Relaxed structures from a DFT study of the asymmetric 43.2° grain boundary (5 -8 4)/(-10 -2 1) (Σ35) in CsCl-type IrAl

They can include metastable forms and reference structures, such as a clean host or a free molecule. Learned potentials proposed many of the starting structures, and made any amorphous part.

A form of the boundary (107 Al and 107 Ir atoms), relaxed in r2SCAN:
214
Lattice="6.6939 0 0.0028 0 13.7184 0.006 -2.6519 -5.7672 32.3403" pbc="T T T"
Ir 1.342 8.475 0.131
Al 6.026 10.101 0.238
Ir 4.022 11.739 0.401
Al 2.009 13.392 0.58
Ir 0.002 1.319 0.745
Al 4.693 2.958 0.938
Ir 2.69 4.577 1.059
Al 0.681 6.2 1.201
Ir 5.363 7.818 1.302
Al 3.351 9.435 1.428
Ir 1.346 11.08 1.541
Al 6.035 12.734 1.718
Ir 4.022 0.668 1.878
Al 2.022 2.301 2.099
Ir 0.014 3.935 2.218
Al 4.713 5.54 2.404
Ir 2.706 7.141 2.495
Al 0.692 8.771 2.624
Ir 5.376 10.404 2.696
Al 3.374 12.064 2.832
Ir 1.343 0.004 3.022
Al 6.054 1.644 3.259
Ir 4.047 3.278 3.414
Al 2.047 4.887 3.625
Ir 0.036 6.504 3.685
Al 4.722 8.109 3.846
Ir 2.708 9.725 3.864
Al 0.674 11.379 3.98
Ir 5.368 -0.663 4.125
Al 3.35 1.005 4.416
Ir 1.385 2.594 4.562
Al 6.115 4.243 4.831
Ir 4.1 5.832 4.915
Al 2.08 7.471 5.03
Ir 0.049 9.094 5.075
Al 4.73 10.715 5.136
Ir 2.683 12.313 5.169
Al 0.817 0.338 5.639
Ir 5.426 1.955 5.681
Al 3.435 3.533 6.087
Ir 1.471 5.2 6.099
Al 6.128 6.762 6.337
Ir 4.13 8.441 6.313
Ir 0.025 11.737 6.343
Al 4.418 -0.256 6.505
Al 1.99 10.179 6.456
Al 0.984 2.78 7.181
Ir 5.626 4.339 7.358
Ir 1.48 7.843 7.418
Ir 4.074 11.159 7.437
Al 3.741 6.206 7.5
Al 6.066 9.447 7.629
Ir 2.094 -0.73 7.714
Ir -0.429 0.552 7.884
Ir 3.582 1.82 7.966
Al 3.129 9.268 8.724
Al 0.046 11.858 8.821
Ir 1.883 5.615 8.943
Ir -0.705 6.966 8.976
Al 4.133 -0.542 9.124
Al 1.496 0.941 9.363
Al 5.469 2.275 9.472
Al 2.772 3.438 9.715
Ir 0.664 9.5 9.768
Al -0.148 4.65 9.959
Ir 4.674 10.835 10.124
Al 3.977 5.982 10.289
Ir 2.041 -1.517 10.417
Al 1.376 7.291 10.645
Ir -0.604 -0.182 10.684
Al 5.287 8.524 10.901
Ir 3.422 1.14 10.954
Ir 0.705 2.426 11.228
Al 2.676 9.867 11.335
Ir 4.711 3.706 11.488
Al 0.022 11.18 11.614
Ir 2.003 4.985 11.752
Al 4.064 -1.213 11.931
Ir -0.685 6.29 12.005
Al 1.399 0.105 12.217
Ir 3.349 7.585 12.342
Al 5.411 1.429 12.523
Ir 0.675 8.88 12.667
Al 2.705 2.732 12.797
Ir 4.708 10.19 12.972
Al 0.016 4.028 13.07
Ir 2.033 -2.213 13.281
Al 4.015 5.313 13.34
Ir -0.635 -0.891 13.561
Al 1.34 6.6 13.621
Ir 3.382 0.417 13.85
Al 5.36 7.901 13.928
Ir 0.704 1.718 14.154
Al 2.687 9.205 14.247
Ir 4.71 3.018 14.449
Al 0.017 10.518 14.551
Ir 2.026 4.324 14.707
Al 4.045 -1.892 14.852
Ir -0.659 5.627 14.969
Al 1.37 -0.58 15.156
Ir 3.357 6.921 15.286
Al 5.388 0.724 15.455
Ir 0.68 8.222 15.579
Al 2.708 2.028 15.748
Ir 4.7 9.531 15.875
Al 0.024 3.331 16.029
Ir 2.028 -2.877 16.172
Al 4.032 4.635 16.315
Ir -0.645 -1.565 16.469
Al 1.347 5.937 16.596
Ir 3.376 -0.257 16.765
Al -1.333 7.241 16.889
Ir 0.699 1.044 17.058
Al 2.685 8.545 17.188
Ir 4.715 2.338 17.375
Al 0.01 9.857 17.492
Ir 2.029 3.642 17.637
Al 4.038 -2.553 17.793
Ir -0.655 4.948 17.895
Al 1.369 -1.24 18.097
Ir 3.351 6.247 18.19
Al -1.304 0.065 18.416
Ir 0.673 7.548 18.494
Al 2.716 1.366 18.722
Ir 4.691 8.856 18.783
Al 0.041 2.653 19.004
Ir 2.023 10.178 19.063
Al 4.039 3.938 19.274
Ir -0.652 -2.225 19.372
Al 1.351 5.233 19.547
Ir 3.38 -0.915 19.677
Al -1.356 6.537 19.821
Ir 0.707 0.38 20.002
Al 2.656 7.86 20.127
Ir 4.74 1.675 20.339
Al -0.009 9.179 20.413
Ir 2.052 2.98 20.591
Al 4.033 -3.215 20.73
Ir -0.655 4.259 20.856
Al 1.38 -1.902 21.009
Ir 3.351 5.539 21.116
Al -1.232 -0.559 21.443
Ir 0.633 6.825 21.389
Al 2.68 0.674 21.699
Ir 4.659 8.147 21.66
Ir 2.015 9.482 21.927
Al 0.079 1.984 22.055
Ir -0.618 -2.87 22.22
Al 4.203 3.315 22.385
Ir 3.392 -1.534 22.576
Al 1.283 4.528 22.628
Al -1.413 5.69 22.871
Al 2.559 7.024 22.981
Al -0.077 8.508 23.22
Ir 4.76 1 23.368
Ir 2.172 2.351 23.401
Al 4.01 -3.893 23.522
Al 0.926 -1.302 23.62
Ir 0.473 6.145 24.378
Ir 4.484 7.413 24.46
Ir 1.961 8.695 24.63
Al -2.011 -1.482 24.715
Al 0.315 1.76 24.844
Ir -0.019 -3.194 24.907
Ir 2.576 0.123 24.926
Ir -1.571 3.626 24.986
Al 3.072 5.185 25.162
Al -0.363 8.222 25.839
Al 2.066 -2.214 25.888
Ir 4.03 -3.772 26.001
Ir -0.074 -0.475 26.031
Al -2.072 1.204 26.006
Ir 2.584 2.766 26.245
Al 0.621 4.432 26.257
Ir -1.37 6.011 26.663
Al 3.239 7.627 26.705
Ir 1.373 -4.348 27.175
Al -0.675 -2.75 27.207
Ir 4.006 -1.129 27.269
Al 1.976 0.494 27.314
Ir -0.045 2.133 27.429
Al -2.06 3.722 27.513
Ir 2.671 5.371 27.782
Al 0.705 6.961 27.928
Ir -1.313 8.629 28.219
Al 3.381 -3.414 28.364
Ir 1.348 -1.76 28.48
Al -0.666 -0.144 28.498
Ir 4.019 1.461 28.659
Al 2.008 3.079 28.719
Ir 0.009 4.688 28.93
Al -1.999 6.321 29.085
Ir 2.712 7.962 29.322
Al 0.682 -4.098 29.512
Ir -1.321 -2.439 29.648
Al 3.363 -0.805 29.72
Ir 1.349 0.825 29.849
Al -0.658 2.425 29.94
Ir 4.042 4.03 30.125
Al 2.033 5.664 30.245
Ir 0.033 7.297 30.466
Al -1.98 -4.769 30.625
Ir 2.709 -3.115 30.803
Al 0.705 -1.47 30.916
Ir -1.307 0.147 31.042
Al 3.375 1.765 31.143
Ir 1.366 3.389 31.284
Al -0.638 5.007 31.406
Ir 4.053 6.646 31.599
Al 2.046 -5.427 31.763
Ir 0.033 -3.773 31.943
Al -1.97 -2.135 32.106
Ir 2.714 -0.51 32.213
Al 0.695 1.092 32.34

A form of the boundary (104 Al and 104 Ir atoms), relaxed in r2SCAN:
208
Lattice="6.6939 0 -0.0001 0 13.7184 -0.0103 -2.8762 -3.9508 31.4613" pbc="T T T"
Al 3.347 0 0
Ir 1.34 1.653 0.188
Al 6.029 3.29 0.373
Ir 4.024 4.912 0.474
Al 2.012 6.533 0.605
Ir -0.001 8.152 0.704
Al 4.684 9.771 0.819
Ir 2.68 11.41 0.956
Al 0.676 13.059 1.124
Ir 5.356 0.996 1.319
Al 3.362 2.635 1.54
Ir 1.36 4.258 1.658
Al 6.044 5.874 1.81
Ir 4.033 7.489 1.89
Al 2.013 9.108 2.016
Ir 0.008 10.741 2.104
Al 4.693 12.395 2.258
Ir 2.683 0.334 2.451
Al 0.686 1.993 2.708
Ir 5.377 3.615 2.833
Al 3.386 5.222 3.015
Ir 1.367 6.838 3.082
Al 6.043 8.439 3.23
Ir 4.026 10.077 3.265
Al 2.017 11.717 3.395
Ir 0.005 -0.333 3.536
Al 4.692 1.337 3.85
Ir 2.713 2.963 4.006
Al 0.731 4.583 4.243
Ir 5.417 6.175 4.301
Al 3.39 7.806 4.421
Ir 1.363 9.422 4.472
Al 6.063 11.051 4.535
Ir 4.028 12.687 4.642
Al 2.029 0.658 4.945
Ir 0.007 2.311 5.126
Ir 2.79 5.572 5.465
Al 4.749 3.916 5.655
Al 0.725 7.132 5.712
Ir 5.421 8.775 5.668
Al 3.343 10.405 5.773
Ir 1.389 12.048 5.778
Al 5.976 -0.019 5.934
Ir 3.934 1.582 6.307
Al 2.104 3.268 6.708
Ir 0.193 4.848 6.731
Ir 5.42 11.393 6.85
Al 4.991 6.619 6.919
Ir 2.781 8.121 6.851
Al 0.683 9.705 7.009
Al 3.34 12.798 7.139
Ir 1.154 0.874 7.301
Ir 3.117 5.69 8.227
Al 4.272 9.667 8.155
Al 1.015 12.128 8.249
Ir 5.333 0.022 8.264
Ir 0.56 7.238 8.392
Al 2.981 1.117 8.787
Al -0.085 2.31 8.878
Al 3.946 3.629 9.241
Ir 1.871 9.754 9.188
Al 1.051 4.851 9.315
Ir -0.854 11.108 9.557
Al 5.212 6.203 9.658
Ir 3.279 12.439 9.782
Al 2.621 7.493 9.951
Ir 0.646 0.081 10.123
Al -0.213 8.79 10.291
Ir 4.683 1.384 10.488
Ir 1.946 2.65 10.634
Ir -0.749 3.928 10.828
Al 3.871 10.1 10.768
Al 1.237 11.432 11.017
Ir 3.226 5.234 11.143
Al 5.29 -0.954 11.339
Ir 0.542 6.524 11.391
Al 2.628 0.33 11.643
Ir 4.558 7.808 11.716
Al -0.028 1.67 11.982
Ir 1.88 9.113 12.06
Al 3.919 2.983 12.234
Ir -0.78 10.432 12.382
Al 1.241 4.263 12.455
Al 5.249 5.543 12.719
Ir 3.241 11.744 12.699
Ir 0.586 -0.655 12.99
Al 2.554 6.841 13.015
Ir 4.601 0.658 13.309
Al -0.125 8.131 13.312
Ir 1.926 1.96 13.596
Al 3.901 9.433 13.638
Ir -0.757 3.275 13.846
Al 1.233 10.748 13.949
Ir 3.248 4.568 14.114
Al 5.259 -1.651 14.263
Ir 0.564 5.858 14.385
Al 2.59 -0.34 14.584
Ir 4.577 7.149 14.682
Al -0.088 0.969 14.883
Ir 1.898 8.453 14.961
Al 3.935 2.274 15.178
Ir -0.778 9.765 15.264
Al 1.248 3.574 15.453
Ir 3.244 11.074 15.582
Al -1.438 4.872 15.729
Ir 0.573 -1.33 15.876
Al 2.569 6.17 16.005
Ir 4.596 -0.021 16.195
Al -0.118 7.47 16.28
Ir 1.92 1.29 16.497
Al 3.905 8.775 16.575
Ir -0.76 2.595 16.776
Al 1.227 10.083 16.874
Ir 3.253 3.886 17.074
Al -1.442 11.395 17.195
Ir 0.569 5.176 17.344
Al 2.585 -1.004 17.509
Ir 4.574 6.469 17.613
Al -0.084 0.311 17.82
Ir 1.891 7.784 17.862
Al 3.942 1.612 18.146
Ir -0.783 9.086 18.149
Al 1.263 2.903 18.443
Ir 3.231 10.399 18.468
Al -1.431 4.2 18.739
Ir 0.576 -2.001 18.759
Al 2.576 5.481 19.003
Ir 4.597 -0.688 19.077
Al -0.101 6.761 19.225
Ir 1.937 0.631 19.398
Al 3.845 8.074 19.477
Ir -0.741 1.936 19.742
Al 1.189 9.414 19.815
Ir 3.276 3.22 20.067
Al -1.472 10.698 20.119
Ir 0.591 4.509 20.315
Al 2.58 -1.688 20.442
Ir 4.566 5.816 20.63
Al -0.054 -0.357 20.69
Ir 1.871 7.093 20.824
Ir -0.865 8.36 20.97
Al 4.03 0.954 21.167
Ir 3.171 9.663 21.335
Al 1.197 2.251 21.507
Ir 0.538 -2.695 21.677
Al -1.394 3.541 21.8
Ir 4.671 -1.364 21.901
Al 2.766 4.893 22.143
Al -0.129 6.114 22.218
Ir 1.946 -0.01 22.271
Al 3.902 7.433 22.58
Al 0.837 8.627 22.671
Ir 3.257 2.506 23.066
Al 2.802 -2.384 23.21
Ir 0.7 4.054 23.231
Ir -1.516 9.722 23.194
Al -0.455 0.077 23.303
Ir 2.663 8.87 24.157
Al 0.477 -3.054 24.32
Al 3.134 0.039 24.449
Al -1.174 3.125 24.539
Ir -1.603 -1.649 24.609
Ir 1.036 1.623 24.607
Ir 3.624 4.896 24.727
Al 1.713 6.476 24.751
Ir -0.117 8.162 25.151
Al -2.159 9.763 25.524
Ir 2.428 -2.304 25.681
Al 0.474 -0.662 25.686
Al 3.092 2.612 25.747
Ir -1.603 0.969 25.79
Al -0.932 5.828 25.803
Ir 1.027 4.172 25.993
Ir 3.81 7.433 26.333
Al 1.788 9.086 26.514
Ir -0.211 -2.943 26.816
Al -2.246 -1.307 26.924
Ir 2.454 0.322 26.986
Al 0.427 1.938 27.037
Ir -1.6 3.569 27.158
Al 3.086 5.161 27.215
Ir 1.104 6.78 27.453
Al -0.874 8.407 27.608
Ir 3.812 10.077 27.922
Al 1.8 -1.973 28.063
Ir -0.209 -0.333 28.193
Al -2.226 1.305 28.228
Ir 2.45 2.906 28.376
Al 0.431 4.522 28.443
Ir -1.56 6.128 28.625
Al 3.131 7.751 28.75
Ir 1.134 9.409 29.007
Al -0.876 -2.651 29.201
Ir 3.81 -0.997 29.354
Al 1.804 0.636 29.443
Ir -0.216 2.255 29.568
Al -2.226 3.87 29.648
Ir 2.457 5.486 29.8
Al 0.455 7.109 29.919
Ir -1.539 8.748 30.139
Al 3.142 -3.315 30.335
Ir 1.138 -1.666 30.503
Al -0.867 -0.027 30.64
Ir 3.818 1.592 30.754
Al 1.805 3.211 30.854
Ir -0.207 4.832 30.984
Al -2.211 6.454 31.085
Ir 2.478 8.091 31.271

A form of the boundary (108 Al and 108 Ir atoms), relaxed in r2SCAN:
216
Lattice="6.6939 0 -0.0021 0 13.7184 0.0016 1.8018 -4.5108 32.4655" pbc="T T T"
Al 3.347 0 0
Ir 1.341 1.617 0.139
Al 6.023 3.242 0.256
Ir 4.02 4.878 0.41
Al 2.015 6.53 0.565
Ir 6.7 8.176 0.745
Al 4.695 9.815 0.932
Ir 2.693 11.435 1.049
Al 0.681 13.062 1.19
Ir 5.36 0.964 1.31
Al 3.348 2.583 1.447
Ir 1.341 4.225 1.548
Al 6.034 5.871 1.709
Ir 4.015 7.525 1.882
Al 2.031 9.161 2.087
Ir 6.71 10.796 2.204
Al 4.713 12.398 2.39
Ir 2.707 0.288 2.488
Al 0.682 1.925 2.643
Ir 5.366 3.557 2.721
Al 3.356 5.198 2.851
Ir 1.353 6.852 3.01
Al 6.05 8.512 3.242
Ir 4.054 10.132 3.414
Al 2.055 11.75 3.6
Ir 6.727 -0.352 3.672
Al 4.722 1.275 3.862
Ir 2.693 2.889 3.878
Al 0.675 4.515 4.002
Ir 5.349 6.194 4.107
Al 3.346 7.868 4.491
Ir 1.396 9.463 4.53
Al 6.124 11.112 4.823
Ir 4.11 12.704 4.892
Al 2.06 0.618 4.979
Ir 6.73 2.259 5.103
Al 4.694 3.868 5.203
Ir 2.664 5.492 5.236
Al 0.72 7.185 5.471
Ir 5.448 8.82 5.679
Al 3.47 10.409 6.088
Ir 1.5 12.047 6.07
Al 6.145 -0.061 6.288
Ir 4.028 1.646 6.284
Ir 6.714 4.871 6.374
Al 4.616 6.512 6.485
Al 1.964 3.261 6.657
Al 1.007 9.651 7.133
Ir 1.473 0.938 7.337
Al 3.825 -0.581 7.442
Ir 5.655 11.236 7.354
Ir 4.044 4.342 7.572
Al 2.115 6.062 7.559
Al 5.922 2.449 7.728
Ir 6.532 7.391 7.828
Ir 3.697 8.605 7.95
Al 6.833 4.894 8.801
Ir 2.037 12.39 8.849
Ir 6.181 0.047 8.975
Al 4.363 6.355 9.077
Ir 3.544 1.42 9.267
Al 1.666 7.85 9.338
Al 5.644 9.12 9.383
Ir 0.902 2.605 9.62
Al 2.942 10.262 9.687
Al 6.73 11.458 9.909
Ir 4.914 3.937 10.042
Al 4.167 -0.925 10.215
Ir 2.271 5.307 10.177
Al 1.539 0.368 10.571
Ir 6.323 6.632 10.615
Al 5.57 1.642 10.848
Ir 3.626 7.952 10.886
Al 2.88 2.984 11.181
Ir 0.889 9.248 11.203
Ir 4.904 10.516 11.426
Al 6.951 4.28 11.521
Ir 2.203 11.807 11.688
Al 4.267 5.603 11.844
Ir 6.21 -0.613 11.958
Al 1.624 6.91 12.129
Ir 3.55 0.706 12.237
Al 5.609 8.244 12.465
Ir 0.885 2.002 12.564
Al 2.905 9.552 12.739
Ir 4.915 3.302 12.883
Al 6.905 10.857 13.021
Ir 2.243 4.613 13.169
Al 4.216 -1.578 13.261
Al 1.545 -0.286 13.538
Ir 6.274 5.931 13.474
Al 5.567 1.014 13.838
Ir 3.589 7.236 13.768
Al 2.9 2.321 14.144
Ir 0.91 8.538 14.095
Ir 4.913 9.843 14.38
Al 6.916 3.628 14.459
Ir 2.232 11.154 14.632
Al 4.253 4.935 14.762
Ir 6.241 -1.265 14.912
Al 1.576 6.246 15.073
Ir 3.563 0.041 15.173
Al 5.594 7.551 15.378
Ir 0.888 1.341 15.471
Al 2.914 8.855 15.673
Ir 4.905 2.644 15.79
Al 6.927 10.158 15.959
Ir 2.231 3.952 16.083
Al 4.243 -2.254 16.233
Ir 6.254 5.259 16.383
Al 1.559 -0.946 16.507
Ir 3.58 6.567 16.677
Al 5.572 0.356 16.793
Ir 7.598 7.87 16.996
Al 2.891 1.66 17.088
Ir 4.922 9.171 17.294
Al 6.91 2.965 17.394
Ir 2.245 10.476 17.554
Al 4.233 4.277 17.704
Ir 6.253 -1.942 17.835
Al 1.569 5.583 18.008
Ir 3.572 -0.631 18.087
Al 5.585 6.89 18.322
Ir 7.576 0.674 18.371
Al 2.918 8.197 18.629
Ir 4.896 1.975 18.698
Al 6.94 9.497 18.929
Ir 2.212 3.281 18.992
Al 4.269 10.79 19.205
Ir 6.242 4.599 19.297
Al 1.58 -1.645 19.446
Ir 3.57 5.909 19.583
Al 5.58 -0.341 19.728
Ir 7.6 7.209 19.903
Al 2.876 0.967 20.002
Ir 4.935 8.505 20.229
Al 6.862 2.302 20.337
Ir 2.276 9.825 20.508
Al 4.218 3.609 20.623
Ir 6.282 -2.596 20.779
Al 1.534 4.931 20.945
Ir 3.582 -1.305 21.041
Ir 7.596 -0.037 21.263
Al 5.605 6.227 21.285
Ir 4.859 1.26 21.581
Al 2.916 7.569 21.619
Ir 2.163 2.58 21.852
Al 6.946 8.843 21.895
Ir 6.214 3.904 22.29
Al 4.318 10.136 22.251
Ir 3.571 5.274 22.425
Al 1.755 -2.247 22.558
Al 5.543 -1.05 22.779
Ir 7.583 6.606 22.847
Al 2.842 0.091 23.083
Al 6.819 1.361 23.129
Ir 4.941 7.792 23.2
Al 4.122 2.856 23.389
Ir 2.305 9.165 23.492
Ir 6.448 -3.179 23.617
Al 1.652 4.317 23.666
Ir 4.788 0.607 24.517
Ir 1.954 1.82 24.639
Al 2.563 6.762 24.738
Al 6.371 3.149 24.907
Ir 4.441 4.87 24.894
Al 4.66 9.792 25.025
Ir 2.831 -2.025 25.113
Ir 7.012 8.273 25.13
Al 7.478 -0.44 25.333
Al 6.522 5.95 25.809
Al 3.869 2.7 25.982
Ir 1.772 4.341 26.092
Ir 4.457 7.566 26.183
Al 2.34 9.272 26.179
Ir 6.985 -2.835 26.397
Al 5.015 -1.198 26.379
Ir 3.038 0.391 26.788
Al 7.766 2.026 26.996
Ir 5.822 3.72 27.23
Al 3.791 5.343 27.264
Ir 1.756 6.952 27.364
Al 6.426 8.593 27.487
Ir 4.375 -3.492 27.574
Al 2.361 -1.9 27.644
Ir 7.089 -0.252 27.937
Al 5.139 1.344 27.976
Ir 3.136 3.017 28.36
Al 7.81 4.696 28.465
Ir 5.792 6.322 28.589
Al 3.764 7.937 28.605
Ir 1.758 9.563 28.795
Al 6.43 -2.539 28.867
Ir 4.432 -0.921 29.053
Al 2.435 0.699 29.225
Ir 7.133 2.36 29.457
Al 5.129 4.013 29.616
Ir 3.119 5.654 29.746
Al 7.804 7.287 29.824
Ir 5.779 8.924 29.979
Al 3.772 -3.187 30.076
Ir 1.776 -1.585 30.263
Al 6.454 0.051 30.38
Ir 4.47 1.686 30.585
Al 2.451 3.34 30.758
Ir 7.144 4.986 30.918
Al 5.138 6.629 31.019
Ir 3.126 8.247 31.156
Al 7.805 -3.85 31.277
Ir 5.792 -2.223 31.418
Al 3.791 -0.604 31.534
Ir 1.785 1.035 31.722
Al 6.47 2.682 31.902
Ir 4.465 4.334 32.057
Al 2.463 5.969 32.211
Ir 7.144 7.594 32.327
